Relaxed structures from a DFT study of these cases:
- an O vacancy with added 2 F near the interface of amorphous HfO2 on amorphous InGa3Zn2O8
- an O vacancy near the interface of amorphous HfO2 on amorphous InGa3Zn2O8

They can include metastable forms and reference structures, such as a clean host or a free molecule. Learned potentials proposed many of the starting structures, and made any amorphous part.

A periodic cell (F2Ga30Hf40In10O159Zn20), relaxed in r2SCAN:
261
Lattice="11 0 0 0 11 0 0 0 25.96" pbc="T T T"
O 6.308 8.418 0.016
Ga 0.889 4.859 0.197
O 0.639 1.329 0.352
Ga 1.838 9.354 0.544
O 4.537 5.753 0.733
O 4.302 10.989 0.654
O 0.56 8.053 0.825
O 3.471 8.461 0.909
Zn 4.793 1.89 0.978
O 10.299 5.84 0.951
In 9.745 2.443 1.072
O 7.727 9.962 1.34
Zn 7.307 0.856 1.723
O 1.855 5.513 1.684
O 7.197 5.867 1.715
Zn 7.106 7.973 1.783
In 9.816 9.812 1.823
O 1.066 10.37 1.922
Ga 1.42 1.297 2.103
O 6.249 2.611 2.138
Zn 5.742 4.563 2.081
Ga 4.528 9.77 2.081
O 3.176 2.022 2.155
Ga 0.534 6.778 2.277
O 9.058 7.773 2.331
O 0.609 3.036 2.359
O 9.37 0.865 2.455
O 8.919 3.727 2.54
Ga 8.918 5.614 2.524
In 3.494 6.758 2.459
Zn 2.646 3.832 2.679
O 5.258 8.073 2.845
O 5.793 0.052 2.97
O 1.736 7.863 3.157
O 4.263 4.869 3.355
O 3.375 10.166 3.466
Zn 7.594 2.856 3.62
O 10.614 5.798 3.561
Zn 4.076 1.012 3.685
Ga 1.537 9.675 3.715
Ga 0.178 4.062 3.871
O 1.208 0.762 4.043
O 10.335 9.634 3.97
O 8.201 6.039 4.291
In 10.118 0.786 4.48
O 1.911 4.244 4.55
In 9.089 7.941 4.485
Ga 6.772 10.642 4.45
Ga 5.491 7.863 4.688
O 7.133 8.878 4.677
O 3.497 6.862 4.831
O 8.052 0.958 4.917
O 10.236 2.946 4.994
O 6.638 3.535 5.093
Ga 3.488 5.013 5.135
O 3.709 1.996 5.234
Ga 7.243 5.168 5.55
O 1.659 9.328 5.571
O 5.921 6.416 5.699
O 5.893 0.243 5.95
In 1.938 1.264 6
Ga 2.773 7.999 6.059
Zn 5.1 2.883 6.157
O 4.586 8.671 6.282
O 10.86 0.32 6.511
O 9.742 7.906 6.457
Ga 7.501 1.087 6.749
Zn 0.061 9.297 6.657
Ga 10.424 3.374 6.765
O 4.109 4.52 6.807
Ga 4.769 10.349 7.071
O 10.568 5.139 7.156
O 1.047 2.655 7.293
O 7.978 5.129 7.266
O 3.088 0.046 7.365
Zn 5.645 7.227 7.381
O 6.342 2.288 7.566
O 9.096 2.286 7.564
Ga 9.159 6.562 7.58
O 2.038 7.383 7.625
O 8.368 10.732 7.758
Ga 9.999 0.591 8.166
Zn 0.953 5.821 8.188
O 7.405 7.569 8.21
O 5.846 10.269 8.534
O 0.461 9.822 8.602
In 7.683 3.574 8.706
Ga 4.205 4.671 8.736
Ga 7.501 9.358 8.779
O 4.545 6.656 8.858
Ga 2.263 10.402 8.891
Zn 1.714 2.698 9.018
Zn 5.465 1.496 9.094
O 3.738 2.899 9.094
O 10.259 6.793 9.155
Ga 2.832 7.389 9.364
O 6 4.607 9.525
O 2.364 5.471 9.541
O 3.476 9.147 9.48
O 1.894 0.834 9.925
Ga 10.807 8.667 9.934
O 9.986 0.975 9.988
O 9.021 9.14 9.984
O 7.112 2.029 10.14
In 6.338 6.607 10.118
O 4.587 0.591 10.448
O 8.87 4.068 10.464
O 6.51 8.836 10.494
Ga 9.612 5.763 10.603
O 1.369 7.838 10.563
Ga 4.884 9.821 10.613
O 1.185 3.193 10.791
Ga 8.414 1.061 10.932
In 3.357 2.085 11.115
O 8.177 6.704 11.142
Zn 0.545 0.465 11.19
Ga 1.885 4.9 11.387
Ga 8.105 8.56 11.544
Zn 7.292 3.441 11.725
O 3.575 4.117 11.661
O 0.009 5.344 11.68
O 0.1 9.634 11.809
O 5.277 6.623 11.899
F 8.332 10.528 11.966
In 10.409 3.125 12.148
O 4.433 9.304 12.311
O 8.511 2.044 12.499
Ga 1.149 8.128 12.468
F 6.159 0.742 12.623
Ga 4.848 5.021 12.56
O 2.09 6.408 12.783
O 3.023 1.143 12.901
O 0.185 1.281 12.927
O 6.133 3.853 13.149
Zn 5.741 8.116 13.142
O 7.657 8.353 13.279
O 1.244 3.784 13.4
O 10.583 7.488 13.362
Zn 10.275 10.482 13.414
Zn 3.508 10.347 13.538
O 9.614 4.313 13.757
Hf 0.203 5.593 13.849
O 2.125 8.721 14.025
Hf 7.25 1.038 14.214
Hf 1.83 2.069 14.175
O 4.231 5.34 14.309
Zn 9.007 7.697 14.516
Hf 3.149 7.012 14.648
O 8.774 10.848 14.659
O 4.939 7.978 14.918
O 5.664 2 15.149
O 0.201 10.503 15.125
Hf 5.3 3.942 15.274
O 1.614 5.806 15.313
O 6.112 10.573 15.31
O 3.005 10.95 15.346
O 8.517 2.29 15.371
O 3.129 2.972 15.516
O 10.013 6.032 15.592
Hf 8.893 4.271 15.725
O 7.019 5.042 15.68
O 0.677 1.919 15.842
Hf 9.918 0.881 16.065
O 8.021 8.004 16.124
Hf 1.537 9.497 16.125
Hf 4.655 0.636 16.364
Hf 6.171 8.805 16.383
O 2.695 7.737 16.571
O 10.966 8.15 16.798
O 10.945 4.093 16.939
Hf 0.618 6.227 17.035
Hf 1.851 3.036 17.187
O 5.246 4.074 17.258
O 4.694 9.81 17.491
O 9.894 10.453 17.538
O 5.468 7.245 17.603
O 8.416 4.348 17.702
O 6.023 1.201 17.767
Hf 9.079 8.544 17.81
O 3.494 1.826 17.883
O 9.562 1.898 17.87
Hf 6.773 5.616 17.885
O 2.066 10.206 17.87
O 2.136 4.896 17.99
O 7.314 9.623 18.053
Hf 3.649 8.112 18.405
O 1.042 1.842 18.679
O 8.191 6.869 18.702
Hf 10.06 3.694 18.837
Hf 5.271 2.827 18.895
O 10.737 5.799 18.868
O 1.673 7.584 19.02
Hf 10.159 0.521 19.237
Hf 6.56 0.048 19.383
Hf 2.675 0.52 19.357
O 6.125 4.741 19.552
O 10.115 8.443 19.588
O 3.844 6.455 19.653
O 6.972 2.129 19.878
Hf 1.791 5.678 19.908
O 4.661 0.971 20.04
O 3.413 9.469 20.019
O 8.859 4.552 20.227
O 0.807 10.784 20.202
O 8.471 10.855 20.18
O 0.73 3.975 20.315
Hf 9.457 6.506 20.437
O 9.861 2.15 20.471
O 4.147 3.466 20.461
Hf 0.915 8.784 20.545
O 6.216 9.815 21.023
O 2.368 1.63 21.164
Hf 4.742 5.349 21.204
Hf 7.652 3.333 21.322
O 0.404 6.798 21.28
O 8.084 7.707 21.344
Hf 0.57 2.375 21.515
O 2.669 5.619 21.742
Hf 4.404 9.072 21.853
Hf 8.183 9.646 21.861
Hf 4.211 2.037 22.037
O 5.322 7.215 22.01
O 10.323 9.474 21.982
O 6.634 4.929 22.053
O 2.318 8.456 22.102
O 6.229 2.175 22.524
O 9.137 5.695 22.45
O 4.22 10.98 22.524
O 4.241 4.006 22.923
O 8.708 2.844 22.978
Hf 7.268 6.694 22.958
O 0.48 3.521 23.134
Hf 1.66 6.784 23.076
O 0.453 0.969 23.224
O 7.279 8.717 23.535
O 8.728 10.788 23.526
Hf 10.728 10.184 23.785
Hf 9.656 4.42 23.91
O 3.189 1.731 24.039
O 0.373 8.22 23.984
O 4.305 8.934 24.006
Hf 7.116 2.212 24.41
O 3.128 6.383 24.405
O 0.342 5.807 24.516
O 5.824 5.989 24.48
Hf 3.941 10.87 24.555
O 6.085 0.319 24.678
Hf 1.28 2.209 24.652
O 8.531 6.521 24.727
Hf 4.158 4.504 24.81
O 1.929 10.289 24.939
O 8.058 3.911 25.126
Hf 7.532 9.994 25.174
O 5.439 3.019 25.41
Hf 10.223 7.367 25.401
Hf 4.664 7.478 25.358
O 10.699 3.51 25.53
O 2.351 3.84 25.484
O 9.642 9.422 25.53
Zn 7.216 5.483 25.819
O 8.217 1.254 25.884

A periodic cell (F2Ga30Hf40In10O159Zn20, charge +1, net moment 1 μB), relaxed in r2SCAN:
261
Lattice="11 0 0 0 11 0 0 0 25.96" pbc="T T T"
O 6.287 8.41 0.025
Ga 0.864 4.844 0.189
O 0.617 1.32 0.371
Ga 1.812 9.347 0.544
O 4.525 5.737 0.734
O 4.295 10.973 0.659
O 0.469 8.102 0.867
O 3.442 8.441 0.904
Zn 4.77 1.878 0.967
O 10.276 5.837 0.956
In 9.742 2.414 1.083
O 7.693 9.951 1.326
Zn 7.274 0.835 1.714
O 1.837 5.505 1.67
O 7.181 5.841 1.703
Zn 7.086 7.94 1.763
In 9.82 9.775 1.807
O 1.079 10.369 1.937
Ga 1.416 1.283 2.116
O 6.235 2.584 2.137
Zn 5.723 4.541 2.069
Ga 4.513 9.748 2.077
O 3.168 2.012 2.16
Ga 0.527 6.764 2.275
O 8.986 7.77 2.325
O 9.342 0.818 2.449
O 0.598 3.02 2.376
O 8.899 3.7 2.537
Ga 8.904 5.586 2.513
In 3.487 6.738 2.452
Zn 2.628 3.822 2.682
O 5.251 8.054 2.838
O 5.796 0.034 2.97
O 1.737 7.841 3.15
O 4.254 4.847 3.354
O 3.381 10.145 3.48
Zn 7.582 2.824 3.623
O 10.595 5.789 3.557
Zn 4.075 0.996 3.68
Ga 1.539 9.65 3.718
Ga 0.169 4.053 3.884
O 10.327 9.592 3.958
O 1.193 0.734 4.057
O 8.183 6.009 4.276
In 10.102 0.747 4.478
In 9.067 7.912 4.485
Ga 6.758 10.606 4.461
O 1.902 4.25 4.554
Ga 5.47 7.826 4.689
O 7.112 8.843 4.69
O 3.501 6.851 4.828
O 8.036 0.926 4.917
O 10.231 2.917 4.992
O 6.63 3.495 5.101
Ga 3.488 5 5.14
O 3.694 1.965 5.235
Ga 7.234 5.135 5.539
O 1.66 9.299 5.578
O 5.905 6.372 5.694
O 5.882 0.2 5.969
In 1.934 1.208 6.005
Ga 2.776 7.973 6.074
Zn 5.081 2.855 6.152
O 4.588 8.634 6.308
O 10.839 0.268 6.513
O 9.743 7.857 6.45
Ga 7.473 1.061 6.749
Zn 0.054 9.25 6.654
Ga 10.426 3.329 6.764
O 4.09 4.484 6.818
Ga 4.771 10.309 7.1
O 7.979 5.096 7.25
O 10.57 5.089 7.175
O 1.04 2.595 7.303
O 3.09 0.012 7.38
Zn 5.659 7.18 7.383
O 9.073 2.245 7.539
O 6.31 2.259 7.573
Ga 9.166 6.519 7.579
O 2.056 7.325 7.635
O 8.332 10.688 7.745
Ga 9.955 0.558 8.141
Zn 0.978 5.761 8.179
O 7.419 7.525 8.208
O 0.472 9.735 8.601
O 5.823 10.22 8.591
In 7.686 3.544 8.678
Ga 4.207 4.628 8.746
Ga 7.513 9.309 8.786
O 4.562 6.611 8.866
Ga 2.252 10.334 8.882
Zn 1.742 2.619 9.016
Zn 5.398 1.558 9.132
O 3.754 2.847 9.132
O 10.274 6.748 9.159
Ga 2.85 7.335 9.376
O 6.008 4.562 9.545
O 2.391 5.407 9.548
O 3.475 9.098 9.487
O 1.886 0.758 9.928
Ga 10.816 8.575 9.921
O 9.944 0.918 9.955
O 9.04 9.1 9.986
O 7.1 1.999 10.115
In 6.34 6.564 10.138
O 8.906 4.023 10.416
O 4.589 0.577 10.486
O 6.537 8.768 10.493
Ga 4.927 9.794 10.535
Ga 9.634 5.715 10.608
O 1.385 7.763 10.58
O 1.232 3.118 10.796
Ga 8.392 1.027 10.934
Zn 0.482 0.331 11.11
O 8.19 6.648 11.146
In 3.279 1.984 11.214
Ga 1.91 4.821 11.385
Ga 8.141 8.512 11.543
Zn 7.28 3.418 11.642
O 3.595 4.023 11.693
O 0.026 5.25 11.688
O 0.069 9.533 11.831
O 5.197 6.635 11.888
F 8.244 10.498 11.964
In 10.38 3.1 12.118
O 4.525 9.313 12.279
O 8.477 2.041 12.477
Ga 1.143 8.028 12.477
F 6.116 0.816 12.63
Ga 4.8 5.022 12.563
O 0.06 1.208 12.782
O 2.125 6.293 12.806
O 2.9 0.94 12.951
O 6.274 4.051 13.075
Zn 5.774 8.082 13.134
O 7.687 8.29 13.278
O 1.257 3.623 13.426
O 10.597 7.368 13.365
Zn 10.287 10.415 13.428
Zn 3.568 10.222 13.578
O 9.691 4.228 13.83
Hf 0.279 5.497 13.88
O 2.129 8.627 14.007
Hf 7.233 0.98 14.224
Hf 1.574 1.815 14.171
O 4.295 5.274 14.379
Zn 8.975 7.515 14.535
Hf 3.193 6.971 14.697
O 8.836 10.814 14.66
O 4.963 7.986 14.906
O 5.647 2.123 15
O 0.468 10.802 15.03
Hf 5.71 4.103 15.161
O 6.072 10.67 15.347
O 8.404 2.27 15.399
O 1.675 5.724 15.372
O 3.246 10.597 15.443
O 2.983 2.41 15.576
O 10.085 6.016 15.61
O 7.297 5.18 15.663
O 0.375 2.175 15.802
Hf 9.099 4.185 15.832
Hf 9.866 0.896 16.09
O 7.983 8.02 16.109
Hf 1.552 9.503 16.131
Hf 4.519 0.958 16.246
Hf 6.157 8.905 16.432
O 2.726 7.739 16.584
O 10.994 8.161 16.718
O 10.934 4.162 17.047
O 5.37 4.079 17.135
Hf 0.679 6.252 17.081
Hf 1.782 3.013 17.18
O 10.04 10.438 17.492
O 5.477 7.25 17.571
O 5.936 1.263 17.679
O 8.416 4.321 17.755
Hf 9.118 8.545 17.752
O 4.858 9.809 17.845
O 9.489 1.882 17.892
Hf 6.825 5.664 17.875
O 2.102 10.213 17.852
O 3.468 1.921 17.96
O 2.165 4.861 18.018
O 7.433 9.701 17.955
Hf 3.678 8.12 18.431
O 0.995 1.834 18.618
O 8.234 6.898 18.686
Hf 5.261 2.887 18.851
Hf 10.04 3.686 18.908
O 10.747 5.805 18.907
O 1.658 7.554 18.974
Hf 10.073 0.476 19.245
Hf 6.413 10.998 19.256
Hf 2.655 0.53 19.358
O 6.092 4.796 19.511
O 10.137 8.476 19.551
O 3.841 6.497 19.688
O 6.907 2.128 19.836
Hf 1.783 5.656 19.921
O 4.617 0.964 20.036
O 3.243 9.461 20.076
O 8.367 10.846 20.133
O 0.762 10.814 20.193
O 0.715 3.951 20.342
O 8.851 4.572 20.282
O 9.83 2.129 20.474
O 4.155 3.479 20.458
Hf 9.469 6.54 20.451
Hf 0.958 8.801 20.517
O 6.135 9.772 20.943
O 2.345 1.637 21.158
Hf 4.739 5.354 21.209
Hf 7.616 3.298 21.298
O 0.411 6.824 21.272
O 8.05 7.711 21.323
Hf 0.538 2.333 21.531
O 2.656 5.617 21.755
Hf 8.106 9.656 21.808
Hf 4.363 9.065 21.862
O 10.266 9.48 21.949
Hf 4.198 2.03 22.013
O 6.636 4.923 22.035
O 5.297 7.208 22.033
O 2.285 8.46 22.151
O 6.216 2.166 22.52
O 9.148 5.747 22.491
O 4.208 10.975 22.526
O 4.233 3.994 22.92
O 8.696 2.83 22.951
Hf 7.246 6.697 22.954
O 0.468 3.497 23.14
Hf 1.629 6.782 23.079
O 0.422 0.95 23.23
O 7.203 8.731 23.501
O 8.666 10.791 23.494
Hf 10.664 10.167 23.749
Hf 9.653 4.391 23.881
O 3.168 1.726 24.036
O 0.331 8.216 23.985
O 4.287 8.931 24.015
Hf 7.097 2.206 24.399
O 3.097 6.373 24.42
O 0.313 5.801 24.524
O 5.794 5.977 24.474
Hf 3.916 10.868 24.556
O 6.062 0.324 24.681
Hf 1.263 2.183 24.663
Hf 4.133 4.486 24.803
O 8.464 6.589 24.756
O 1.918 10.291 24.949
O 8.039 3.916 25.087
Hf 7.497 9.979 25.133
Hf 4.631 7.461 25.346
O 5.426 3.013 25.411
Hf 10.184 7.358 25.398
O 10.671 3.496 25.531
O 2.327 3.822 25.484
O 9.59 9.425 25.506
Zn 7.19 5.469 25.802
O 8.188 1.249 25.901

A periodic cell (F2Ga30Hf40In10O159Zn20, charge +2), relaxed in r2SCAN:
261
Lattice="11 0 0 0 11 0 0 0 25.96" pbc="T T T"
O 6.304 8.393 0.019
Ga 0.864 4.841 0.199
O 0.611 1.319 0.371
Ga 1.816 9.343 0.544
O 4.53 5.73 0.727
O 4.298 10.973 0.657
O 0.48 8.091 0.862
O 3.449 8.44 0.899
Zn 4.766 1.879 0.97
O 10.277 5.834 0.964
In 9.735 2.413 1.082
O 7.683 9.945 1.335
Zn 7.266 0.827 1.718
O 1.843 5.503 1.675
O 7.187 5.844 1.701
Zn 7.092 7.942 1.765
In 9.821 9.777 1.808
O 1.077 10.366 1.933
Ga 1.412 1.283 2.115
O 6.241 2.581 2.139
Zn 5.732 4.541 2.078
Ga 4.513 9.747 2.075
O 3.167 2.012 2.162
Ga 0.532 6.763 2.279
O 8.989 7.771 2.322
O 9.337 0.818 2.448
O 0.598 3.025 2.378
In 3.492 6.74 2.449
O 8.892 3.696 2.539
Ga 8.909 5.582 2.516
Zn 2.632 3.823 2.684
O 5.256 8.055 2.834
O 5.796 0.038 2.972
O 1.741 7.845 3.149
O 4.26 4.848 3.354
O 3.383 10.145 3.478
Zn 7.59 2.808 3.638
O 10.6 5.788 3.562
Zn 4.072 0.994 3.681
Ga 1.539 9.652 3.717
Ga 0.178 4.054 3.892
O 10.328 9.592 3.957
O 1.192 0.734 4.053
O 8.185 6.01 4.275
In 10.102 0.747 4.478
In 9.068 7.913 4.487
Ga 6.758 10.608 4.464
O 1.913 4.249 4.557
Ga 5.472 7.829 4.687
O 7.114 8.845 4.689
O 3.503 6.857 4.826
O 8.033 0.936 4.912
O 10.234 2.917 4.992
O 6.635 3.491 5.111
Ga 3.497 5.009 5.143
O 3.692 1.958 5.24
Ga 7.237 5.136 5.539
O 1.664 9.308 5.578
O 5.901 6.368 5.687
O 5.884 0.207 5.97
In 1.928 1.198 6.006
Ga 2.779 7.981 6.073
Zn 5.077 2.856 6.151
O 4.594 8.637 6.311
O 10.836 0.268 6.51
O 9.745 7.859 6.451
Ga 7.474 1.071 6.747
Zn 0.057 9.25 6.654
Ga 10.426 3.329 6.766
O 4.092 4.483 6.822
Ga 4.772 10.313 7.099
O 10.569 5.088 7.176
O 1.036 2.588 7.307
O 7.974 5.104 7.253
O 3.092 0.015 7.383
Zn 5.66 7.174 7.378
O 9.065 2.248 7.535
O 6.3 2.263 7.58
Ga 9.168 6.522 7.579
O 2.059 7.332 7.633
O 8.329 10.693 7.74
Ga 9.953 0.559 8.137
Zn 0.982 5.765 8.17
O 7.412 7.536 8.207
O 0.474 9.738 8.6
O 5.822 10.257 8.599
In 7.685 3.551 8.678
Ga 4.212 4.627 8.749
Ga 7.511 9.319 8.785
O 4.565 6.611 8.865
Ga 2.253 10.332 8.883
Zn 1.747 2.611 9.015
Zn 5.407 1.54 9.133
O 3.763 2.837 9.137
O 10.274 6.749 9.159
Ga 2.856 7.338 9.373
O 2.396 5.406 9.539
O 3.483 9.102 9.491
O 6.01 4.565 9.554
O 1.895 0.755 9.935
Ga 10.816 8.572 9.915
O 9.947 0.924 9.951
O 9.04 9.105 9.98
O 7.1 1.994 10.111
In 6.344 6.572 10.134
O 8.903 4.025 10.416
O 4.599 0.588 10.506
O 6.537 8.779 10.493
Ga 4.928 9.8 10.543
Ga 9.633 5.717 10.608
O 1.388 7.763 10.576
O 1.244 3.119 10.794
Ga 8.397 1.026 10.931
Zn 0.48 0.322 11.104
O 8.192 6.654 11.149
In 3.275 1.991 11.223
Ga 1.914 4.831 11.372
Ga 8.146 8.518 11.539
Zn 7.284 3.422 11.643
O 3.596 4.032 11.689
O 0.029 5.245 11.682
O 0.062 9.528 11.829
O 5.206 6.641 11.89
F 8.257 10.499 11.967
In 10.385 3.097 12.114
O 4.532 9.319 12.289
O 8.481 2.043 12.471
Ga 1.14 8.028 12.471
F 6.124 0.811 12.627
Ga 4.805 5.026 12.56
O 0.063 1.204 12.775
O 2.122 6.295 12.804
O 2.908 0.935 12.959
O 6.273 4.048 13.075
Zn 5.779 8.081 13.136
O 7.691 8.301 13.28
O 1.253 3.613 13.429
O 10.594 7.363 13.363
Zn 10.28 10.417 13.424
Zn 3.563 10.218 13.583
O 9.691 4.227 13.827
Hf 0.282 5.491 13.876
O 2.13 8.632 14.001
Hf 7.229 0.981 14.225
Hf 1.569 1.805 14.176
O 4.293 5.276 14.375
Zn 8.979 7.515 14.536
Hf 3.19 6.971 14.693
O 8.832 10.814 14.663
O 4.964 7.986 14.903
O 5.644 2.122 15.001
O 0.465 10.804 15.027
Hf 5.705 4.103 15.159
O 6.066 10.671 15.346
O 8.402 2.273 15.397
O 1.674 5.723 15.369
O 3.239 10.597 15.441
O 2.98 2.406 15.578
O 10.082 6.02 15.604
O 7.291 5.185 15.662
O 0.373 2.172 15.806
Hf 9.092 4.188 15.826
Hf 9.861 0.898 16.092
O 7.983 8.021 16.105
Hf 1.542 9.502 16.133
Hf 4.517 0.96 16.248
Hf 6.155 8.909 16.427
O 2.72 7.743 16.578
O 10.989 8.161 16.716
O 10.929 4.164 17.041
O 5.367 4.079 17.134
Hf 0.674 6.252 17.076
Hf 1.778 3.011 17.178
O 10.043 10.44 17.495
O 5.466 7.257 17.57
O 5.934 1.265 17.682
O 8.411 4.325 17.751
Hf 9.117 8.549 17.754
O 4.853 9.816 17.834
O 9.481 1.884 17.894
Hf 6.821 5.671 17.868
O 2.107 10.206 17.853
O 3.463 1.922 17.963
O 2.161 4.861 18.015
O 7.429 9.704 17.954
Hf 3.671 8.134 18.421
O 0.986 1.835 18.618
O 8.23 6.902 18.682
Hf 5.255 2.89 18.85
Hf 10.033 3.687 18.901
O 10.746 5.804 18.903
O 1.658 7.552 18.976
Hf 10.074 0.482 19.247
Hf 6.414 0.003 19.261
Hf 2.65 0.533 19.361
O 6.075 4.81 19.504
O 10.138 8.474 19.551
O 3.841 6.502 19.686
O 6.902 2.129 19.841
Hf 1.778 5.649 19.914
O 4.613 0.963 20.039
O 3.243 9.46 20.077
O 8.368 10.845 20.133
O 0.761 10.812 20.19
O 0.705 3.955 20.344
O 8.833 4.575 20.268
Hf 9.471 6.539 20.444
O 9.817 2.136 20.481
O 4.15 3.479 20.456
Hf 0.959 8.8 20.522
O 6.138 9.773 20.949
O 2.335 1.644 21.157
Hf 4.748 5.349 21.207
Hf 7.631 3.284 21.307
O 0.415 6.819 21.272
O 8.056 7.711 21.322
Hf 0.528 2.34 21.541
O 2.67 5.622 21.747
Hf 8.112 9.655 21.81
Hf 4.364 9.064 21.861
Hf 4.19 2.027 22.01
O 6.641 4.913 22.029
O 5.305 7.206 22.029
O 10.27 9.481 21.952
O 2.286 8.456 22.154
O 6.21 2.17 22.522
O 9.152 5.727 22.466
O 4.2 10.974 22.522
O 4.231 3.999 22.916
Hf 7.248 6.688 22.945
O 8.694 2.83 22.97
O 0.462 3.504 23.147
Hf 1.624 6.782 23.084
O 0.418 0.952 23.233
O 7.226 8.716 23.51
O 8.667 10.79 23.497
Hf 10.666 10.167 23.754
Hf 9.64 4.403 23.905
O 3.164 1.728 24.033
O 0.328 8.212 23.987
O 4.295 8.932 24.013
Hf 7.091 2.197 24.403
O 3.102 6.371 24.415
O 0.318 5.801 24.533
O 5.801 5.974 24.468
Hf 3.911 10.869 24.554
O 6.058 0.317 24.673
Hf 1.258 2.187 24.664
O 8.491 6.525 24.732
Hf 4.129 4.486 24.811
O 1.916 10.287 24.948
O 8.036 3.893 25.117
Hf 7.496 9.977 25.136
Hf 4.636 7.46 25.34
O 5.42 3.008 25.41
Hf 10.185 7.355 25.404
O 10.669 3.497 25.537
O 2.326 3.821 25.489
O 9.585 9.415 25.512
Zn 7.179 5.458 25.802
O 8.176 1.228 25.907
